Relaxed structures from a DFT study of the fcc Cu(111) / 4 atomic planes of fcc Ir(111) / fcc Cu(111) junction

They can include metastable forms and reference structures, such as a clean host or a free molecule. Learned potentials proposed many of the starting structures, and made any amorphous part.

The stack (Cu129Ir48), relaxed in r2SCAN under constraints:
177
Lattice="9.2173 0 0 -4.6086 7.9824 0 0 0 41" pbc="T T F"
Cu 5.318 0.205 6.5
Cu 2.836 0.819 6.5
Cu 0.355 1.433 6.5
Cu 7.09 2.047 6.5
Cu 4.609 2.661 6.5
Cu 2.127 3.275 6.5
Cu -0.355 3.889 6.5
Cu 6.381 4.503 6.5
Cu 3.9 5.117 6.5
Cu 1.418 5.731 6.5
Cu -1.064 6.345 6.5
Cu -3.545 6.959 6.5
Cu 3.191 7.573 6.5
Cu 1.418 0.409 8.548
Cu 8.154 1.023 8.548
Cu 5.672 1.637 8.548
Cu 3.191 2.251 8.548
Cu 0.709 2.865 8.548
Cu -1.773 3.48 8.548
Cu 4.963 4.094 8.548
Cu 2.482 4.708 8.548
Cu 0 5.322 8.548
Cu -2.482 5.936 8.548
Cu 4.254 6.55 8.548
Cu 1.773 7.164 8.548
Cu -0.709 7.778 8.548
Cu 9.205 0.006 10.596
Cu 6.723 0.609 10.588
Cu 4.243 1.199 10.579
Cu 1.781 1.831 10.596
Cu -0.694 2.454 10.581
Cu 6.022 3.062 10.566
Cu 3.544 3.68 10.583
Cu 1.079 4.292 10.601
Cu -1.418 4.898 10.586
Cu 5.298 5.532 10.577
Cu 2.821 6.149 10.6
Cu 0.342 6.731 10.603
Cu -2.142 7.348 10.596
Cu 5.307 0.168 12.641
Cu 7.121 2.069 12.591
Cu 4.607 2.608 12.584
Cu -0.325 3.898 12.637
Cu 6.338 4.513 12.584
Cu 3.862 5.127 12.628
Cu -3.596 6.971 12.648
Cu 2.826 0.766 12.652
Cu 0.38 1.447 12.654
Cu 2.159 3.248 12.66
Cu 1.412 5.726 12.688
Cu -1.104 6.312 12.665
Cu 3.173 7.61 12.666
Cu 5.808 1.617 14.593
Cu -1.812 3.614 14.59
Cu 4.871 3.986 14.573
Cu 8.23 1.162 14.704
Cu 3.276 2.085 14.694
Cu 0.74 2.914 14.713
Cu 2.449 4.619 14.725
Cu -0.051 5.37 14.734
Cu -2.675 5.936 14.688
Cu 4.15 6.523 14.705
Cu 1.82 7.166 14.737
Cu -0.677 7.709 14.71
Cu 1.399 0.395 14.757
Ir 2.895 0.387 16.953
Ir 7.486 0.355 16.962
Ir 0.584 1.682 16.952
Ir 5.175 1.71 16.984
Ir -1.707 2.997 16.984
Ir 2.898 3.06 16.964
Ir 0.614 4.345 16.962
Ir 5.229 4.377 16.988
Ir -1.678 5.672 16.964
Ir 2.911 5.714 16.962
Ir -3.986 7.018 16.952
Ir 0.579 7.014 16.962
Ir -0.172 0.363 19.183
Ir 4.438 0.367 19.191
Ir 2.134 1.704 19.183
Ir 6.738 1.691 19.187
Ir -0.166 3.028 19.188
Ir 4.438 3.038 19.186
Ir -2.464 4.358 19.187
Ir 2.135 4.367 19.201
Ir -0.162 5.689 19.201
Ir 4.442 5.693 19.191
Ir -2.467 7.019 19.183
Ir 2.132 7.017 19.202
Ir 1.362 0.367 21.418
Ir 5.97 0.367 21.436
Ir -0.942 1.698 21.423
Ir 3.668 1.702 21.425
Ir 1.363 3.029 21.429
Ir 5.971 3.029 21.426
Ir -0.943 4.359 21.433
Ir 3.667 4.361 21.436
Ir -3.245 5.69 21.431
Ir 1.361 5.69 21.445
Ir -0.943 7.021 21.434
Ir 3.667 7.018 21.434
Ir 2.897 0.383 23.65
Ir 7.519 0.364 23.653
Ir 0.597 1.699 23.656
Ir 5.213 1.699 23.658
Ir -1.702 3.023 23.659
Ir 2.897 3.029 23.662
Ir 0.587 4.353 23.657
Ir 5.208 4.359 23.668
Ir -1.713 5.696 23.666
Ir 2.892 5.682 23.668
Ir -4.013 7.025 23.667
Ir 0.588 7.02 23.66
Cu 6.075 0.29 25.785
Cu 1.392 0.45 25.833
Cu -0.875 1.614 25.835
Cu 3.781 1.798 25.823
Cu 1.32 3.043 25.836
Cu 6.082 3.023 25.829
Cu 3.673 4.318 25.833
Cu -1.017 4.386 25.83
Cu 1.197 5.628 25.819
Cu -3.279 5.733 25.834
Cu 3.643 6.888 25.833
Cu -1.01 7.173 25.808
Cu 8.183 0.014 27.93
Cu 3.164 0.992 27.946
Cu 0.743 1.729 27.9
Cu 7.433 2.398 27.921
Cu 4.911 2.955 27.909
Cu 2.548 3.564 27.91
Cu 0.158 4.174 27.913
Cu -2.413 4.754 27.895
Cu 4.34 5.457 27.885
Cu -3.12 7.186 27.906
Cu 5.631 0.549 28.043
Cu 1.944 6.122 27.975
Cu -0.569 6.53 27.997
Cu 4.278 0.071 30.02
Cu 1.79 0.688 29.984
Cu -0.667 1.353 29.985
Cu 6.069 1.969 29.999
Cu 3.586 2.521 29.976
Cu 1.131 3.149 29.98
Cu -1.345 3.796 29.969
Cu 5.37 4.394 29.958
Cu 2.914 4.991 29.975
Cu 0.45 5.601 30.006
Cu -2.083 6.219 29.979
Cu 4.643 6.855 29.962
Cu 2.183 7.488 30.011
Cu 0.401 0.289 32.025
Cu 7.137 0.903 32.025
Cu 4.656 1.517 32.025
Cu 2.174 2.131 32.025
Cu -0.308 2.745 32.025
Cu 6.428 3.359 32.025
Cu 3.947 3.973 32.025
Cu 1.465 4.587 32.025
Cu -1.017 5.201 32.025
Cu 5.719 5.815 32.025
Cu 3.238 6.429 32.025
Cu 0.756 7.043 32.025
Cu -1.726 7.657 32.025
Cu 5.719 0.493 34.073
Cu 3.238 1.107 34.073
Cu 0.756 1.721 34.073
Cu 7.492 2.336 34.073
Cu 5.01 2.95 34.073
Cu 2.528 3.564 34.073
Cu 0.047 4.178 34.073
Cu -2.435 4.792 34.073
Cu 4.301 5.406 34.073
Cu 1.819 6.02 34.073
Cu -0.662 6.634 34.073
Cu -3.144 7.248 34.073
Cu 3.592 7.862 34.073

The stack (Cu128Ir48), relaxed in r2SCAN under constraints:
176
Lattice="9.2173 0 0 -4.6086 7.9824 0 0 0 41" pbc="T T F"
Cu 5.318 0.205 6.5
Cu 2.836 0.819 6.5
Cu 0.355 1.433 6.5
Cu 7.09 2.047 6.5
Cu 4.609 2.661 6.5
Cu 2.127 3.275 6.5
Cu -0.355 3.889 6.5
Cu 6.381 4.503 6.5
Cu 3.9 5.117 6.5
Cu 1.418 5.731 6.5
Cu -1.064 6.345 6.5
Cu -3.545 6.959 6.5
Cu 3.191 7.573 6.5
Cu 1.418 0.409 8.548
Cu 8.154 1.023 8.548
Cu 5.672 1.637 8.548
Cu 3.191 2.251 8.548
Cu 0.709 2.865 8.548
Cu -1.773 3.48 8.548
Cu 4.963 4.094 8.548
Cu 2.482 4.708 8.548
Cu 0 5.322 8.548
Cu -2.482 5.936 8.548
Cu 4.254 6.55 8.548
Cu 1.773 7.164 8.548
Cu -0.709 7.778 8.548
Cu 6.725 0.62 10.594
Cu 4.246 1.219 10.586
Cu 1.766 1.812 10.579
Cu -0.698 2.447 10.593
Cu 6.042 3.07 10.578
Cu 3.539 3.676 10.568
Cu 1.061 4.292 10.588
Cu -1.406 4.906 10.602
Cu 5.311 5.515 10.586
Cu 2.812 6.146 10.579
Cu 0.338 6.758 10.603
Cu -2.139 7.342 10.601
Cu 4.594 7.963 10.593
Cu 2.84 0.774 12.634
Cu 0.35 1.383 12.644
Cu 7.121 2.065 12.644
Cu 4.64 2.676 12.586
Cu 2.122 3.217 12.59
Cu 6.393 4.523 12.633
Cu 3.844 5.128 12.589
Cu 1.376 5.729 12.641
Cu 3.146 7.584 12.646
Cu 5.313 0.227 12.664
Cu -0.335 3.867 12.666
Cu -1.072 6.336 12.696
Cu -3.584 6.936 12.662
Cu 3.327 2.207 14.587
Cu 4.893 4.214 14.583
Cu 2.374 4.57 14.599
Cu 1.479 0.377 14.706
Cu 8.147 1.015 14.742
Cu 5.762 1.742 14.677
Cu 0.744 2.717 14.684
Cu -1.809 3.554 14.705
Cu -2.546 6.009 14.743
Cu 4.099 6.555 14.684
Cu 1.719 7.099 14.71
Cu -0.613 7.77 14.746
Cu -0.055 5.233 14.752
Ir 5.063 1.025 16.968
Ir 0.47 1.064 16.953
Ir 2.759 2.388 16.985
Ir 7.381 2.352 16.955
Ir 0.483 3.734 16.962
Ir 5.096 3.674 16.985
Ir -1.807 5.018 16.955
Ir 2.812 5.054 16.984
Ir 0.487 6.384 16.958
Ir 5.117 6.353 16.964
Ir -1.844 7.692 16.959
Ir 2.806 7.692 16.956
Ir 3.544 1.043 19.181
Ir 8.16 1.043 19.201
Ir 1.238 2.375 19.192
Ir 5.857 2.363 19.199
Ir -1.055 3.698 19.183
Ir 3.552 3.704 19.175
Ir 1.254 5.04 19.181
Ir 5.86 5.028 19.172
Ir -1.054 6.362 19.187
Ir 3.559 6.375 19.2
Ir -3.365 7.698 19.184
Ir 1.252 7.698 19.192
Ir 2.019 1.042 21.429
Ir 6.631 1.043 21.449
Ir -0.282 2.376 21.44
Ir 4.324 2.372 21.429
Ir 2.024 3.703 21.426
Ir 6.632 3.705 21.422
Ir -0.28 5.034 21.426
Ir 4.329 5.032 21.42
Ir -2.589 6.364 21.417
Ir 2.024 6.365 21.438
Ir -0.283 7.695 21.433
Ir 4.327 7.698 21.444
Ir 5.097 3.701 23.648
Ir -1.82 5.04 23.646
Ir 5.09 6.361 23.649
Ir 5.087 1.041 23.666
Ir 0.486 1.058 23.666
Ir 2.775 2.366 23.661
Ir 7.406 2.387 23.659
Ir 0.497 3.696 23.661
Ir 2.796 5.018 23.654
Ir 0.485 6.36 23.663
Ir -1.836 7.696 23.654
Ir 2.791 7.697 23.669
Cu 3.459 0.92 25.795
Cu 8.106 1.187 25.798
Cu 5.859 2.38 25.797
Cu 3.631 3.56 25.79
Cu -0.966 3.844 25.791
Cu 1.408 5.011 25.793
Cu 5.864 5.033 25.796
Cu -1.055 6.364 25.796
Cu 3.564 6.353 25.797
Cu -3.516 7.693 25.793
Cu 1.253 7.695 25.799
Cu 1.262 2.385 27.494
Cu 6.259 1.113 27.843
Cu 2.272 6.668 27.844
Cu -0.146 7.343 27.843
Cu 8.815 0.441 27.894
Cu 3.776 1.912 27.888
Cu -1.249 2.856 27.893
Cu 5.485 3.648 27.857
Cu 2.927 4.319 27.89
Cu 0.406 4.795 27.891
Cu -1.953 5.407 27.857
Cu 4.854 6.073 27.856
Cu -2.507 7.956 27.891
Cu 7.294 0.131 29.9
Cu 4.799 0.755 29.898
Cu 2.322 1.393 29.881
Cu -0.133 1.958 29.884
Cu 6.548 2.577 29.909
Cu 4.08 3.243 29.925
Cu 1.584 3.802 29.882
Cu -0.899 4.399 29.927
Cu 5.865 5.045 29.917
Cu 3.387 5.687 29.908
Cu 0.897 6.266 29.899
Cu -1.556 6.87 29.909
Cu -4.018 7.491 29.928
Cu 3.379 0.33 31.944
Cu 0.898 0.944 31.944
Cu 7.633 1.558 31.944
Cu 5.152 2.172 31.944
Cu 2.67 2.786 31.944
Cu 0.189 3.4 31.944
Cu -2.293 4.014 31.944
Cu 4.443 4.628 31.944
Cu 1.961 5.242 31.944
Cu -0.52 5.856 31.944
Cu -3.002 6.47 31.944
Cu 3.734 7.084 31.944
Cu 1.252 7.698 31.944
Cu 8.697 0.535 33.992
Cu 6.215 1.149 33.992
Cu 3.734 1.763 33.992
Cu 1.252 2.377 33.992
Cu -1.229 2.991 33.992
Cu 5.506 3.605 33.992
Cu 3.025 4.219 33.992
Cu 0.543 4.833 33.992
Cu -1.938 5.447 33.992
Cu 4.797 6.061 33.992
Cu 2.316 6.675 33.992
Cu -0.166 7.289 33.992
Cu -2.647 7.903 33.992

One of the parted halves (Cu64Ir48), relaxed in r2SCAN with the first 26 atoms held:
112
Lattice="9.2173 0 0 -4.6086 7.9824 0 0 0 41" pbc="T T F"
Cu 5.318 0.205 6.5
Cu 2.836 0.819 6.5
Cu 0.355 1.433 6.5
Cu 7.09 2.047 6.5
Cu 4.609 2.661 6.5
Cu 2.127 3.275 6.5
Cu -0.355 3.889 6.5
Cu 6.381 4.503 6.5
Cu 3.9 5.117 6.5
Cu 1.418 5.731 6.5
Cu -1.064 6.345 6.5
Cu -3.545 6.959 6.5
Cu 3.191 7.573 6.5
Cu 1.418 0.409 8.548
Cu 8.154 1.023 8.548
Cu 5.672 1.637 8.548
Cu 3.191 2.251 8.548
Cu 0.709 2.865 8.548
Cu -1.773 3.48 8.548
Cu 4.963 4.094 8.548
Cu 2.482 4.708 8.548
Cu 0 5.322 8.548
Cu -2.482 5.936 8.548
Cu 4.254 6.55 8.548
Cu 1.773 7.164 8.548
Cu -0.709 7.778 8.548
Cu -0.011 0.022 10.603
Cu 6.74 0.596 10.593
Cu 4.249 1.183 10.589
Cu 1.788 1.842 10.593
Cu -0.676 2.48 10.566
Cu 6.027 3.033 10.551
Cu 3.557 3.655 10.597
Cu 1.083 4.307 10.598
Cu -1.444 4.925 10.562
Cu 5.277 5.532 10.573
Cu 2.828 6.137 10.616
Cu 0.335 6.738 10.611
Cu -2.164 7.37 10.589
Cu 6.281 4.447 12.528
Cu 7.219 2.067 12.569
Cu 4.667 2.526 12.621
Cu -0.389 4.034 12.598
Cu -1.19 6.384 12.642
Cu 5.383 0.18 12.665
Cu 2.821 0.796 12.674
Cu 0.408 1.514 12.659
Cu 2.13 3.275 12.663
Cu 3.838 5.02 12.663
Cu 1.389 5.775 12.689
Cu -3.632 6.928 12.652
Cu 3.231 7.564 12.677
Cu -0.342 0.596 14.746
Cu 4.264 0.706 14.743
Cu 1.985 1.952 14.741
Cu 2.049 4.623 14.742
Cu -0.2 5.886 14.742
Cu 4.375 6.054 14.745
Cu -2.498 7.314 14.741
Cu 1.961 7.288 14.74
Cu 6.476 1.982 14.769
Cu -0.308 3.148 14.758
Cu 4.292 3.444 14.753
Cu -2.484 4.677 14.787
Ir 2.783 0.649 16.905
Ir 7.386 0.647 16.894
Ir 0.479 1.968 16.906
Ir 5.076 1.984 16.907
Ir -1.826 3.302 16.902
Ir 2.781 3.307 16.899
Ir 0.482 4.628 16.894
Ir 5.094 4.646 16.898
Ir -1.815 5.974 16.906
Ir 2.785 5.97 16.889
Ir -4.123 7.302 16.9
Ir 0.476 7.3 16.892
Ir 1.248 0.647 19.14
Ir 5.854 0.648 19.128
Ir -1.058 1.976 19.131
Ir 3.549 1.979 19.139
Ir 1.248 3.306 19.133
Ir 5.855 3.31 19.13
Ir -1.056 4.637 19.129
Ir 3.552 4.64 19.126
Ir -3.359 5.971 19.132
Ir 1.247 5.968 19.122
Ir -1.056 7.301 19.136
Ir 3.552 7.3 19.126
Ir -0.285 0.647 21.366
Ir 4.326 0.647 21.368
Ir 2.02 1.978 21.371
Ir 6.629 1.977 21.363
Ir -0.284 3.308 21.364
Ir 4.325 3.309 21.365
Ir -2.588 4.638 21.364
Ir 2.021 4.639 21.361
Ir -0.283 5.968 21.363
Ir 4.324 5.969 21.361
Ir -2.588 7.298 21.37
Ir 2.02 7.298 21.359
Ir 2.787 0.648 23.569
Ir 7.395 0.648 23.566
Ir 0.482 1.978 23.568
Ir 5.091 1.979 23.567
Ir -1.822 3.308 23.566
Ir 2.787 3.31 23.567
Ir 0.483 4.639 23.566
Ir 5.092 4.64 23.566
Ir -1.821 5.969 23.567
Ir 2.787 5.97 23.565
Ir -4.127 7.299 23.567
Ir 0.484 7.299 23.566

One of the parted halves (Cu65), relaxed in r2SCAN with the first 26 atoms held:
65
Lattice="9.2173 0 0 -4.6086 7.9824 0 0 0 41" pbc="T T F"
Cu 1.42 0.579 31.934
Cu 8.156 1.193 31.934
Cu 5.674 1.807 31.934
Cu 3.193 2.421 31.934
Cu 0.711 3.035 31.934
Cu -1.77 3.649 31.934
Cu 4.965 4.263 31.934
Cu 2.484 4.877 31.934
Cu 0.002 5.491 31.934
Cu -2.479 6.105 31.934
Cu 4.256 6.72 31.934
Cu 1.775 7.334 31.934
Cu -0.707 7.948 31.934
Cu 0.002 0.17 33.983
Cu 6.738 0.784 33.983
Cu 4.256 1.398 33.983
Cu 1.775 2.012 33.983
Cu -0.707 2.626 33.983
Cu 6.029 3.24 33.983
Cu 3.547 3.854 33.983
Cu 1.066 4.468 33.983
Cu -1.416 5.082 33.983
Cu 5.32 5.696 33.983
Cu 2.838 6.31 33.983
Cu 0.357 6.924 33.983
Cu -2.125 7.538 33.983
Cu 1.424 0.57 25.832
Cu 8.161 1.185 25.832
Cu 5.678 1.799 25.832
Cu 3.197 2.413 25.832
Cu 0.715 3.027 25.832
Cu -1.766 3.641 25.832
Cu 4.97 4.255 25.831
Cu 2.488 4.869 25.832
Cu 0.006 5.483 25.832
Cu -2.475 6.097 25.832
Cu 4.261 6.711 25.832
Cu 1.779 7.325 25.832
Cu -0.702 7.939 25.832
Cu 0.006 0.162 27.854
Cu 6.741 0.777 27.854
Cu 4.26 1.39 27.854
Cu 1.778 2.004 27.854
Cu -0.703 2.618 27.854
Cu 6.032 3.232 27.854
Cu 3.551 3.846 27.853
Cu 1.069 4.46 27.854
Cu -1.412 5.075 27.854
Cu 5.323 5.688 27.854
Cu 2.842 6.303 27.854
Cu 0.36 6.916 27.854
Cu -2.122 7.531 27.854
Cu 5.321 0.371 29.895
Cu 2.84 0.985 29.895
Cu 0.358 1.599 29.895
Cu 7.094 2.213 29.895
Cu 4.612 2.827 29.895
Cu 2.131 3.441 29.895
Cu -0.351 4.055 29.895
Cu 6.385 4.669 29.895
Cu 3.903 5.283 29.895
Cu 1.422 5.897 29.895
Cu -1.06 6.511 29.895
Cu -3.541 7.125 29.895
Cu 3.194 7.739 29.895
